Relaxed structures: Rb2CdHfSe4

In Rb2CdHfSe4, every Se atom was replaced by S or Te. Each began in the structure of Rb2CdHfSe4, and the atoms and the lattice relaxed within its symmetry.

Rb2CdHfS4 (P-6m2), held on the lattice of Rb2CdHfSe4, relaxed in PBE (VASP):
{"group": "P-6m2", "cell": {"a": 4.727, "c": 14.886}, "sites": [["Cd", "1b", 0, 0, 0.5], ["Hf", "1a", 0, 0, 0], ["Rb", "2h", "1/3", "2/3", 0.2646], ["S", "1e", "2/3", "1/3", 0], ["S", "1f", "2/3", "1/3", 0.5], ["S", "2g", 0, 0, 0.1609]]}
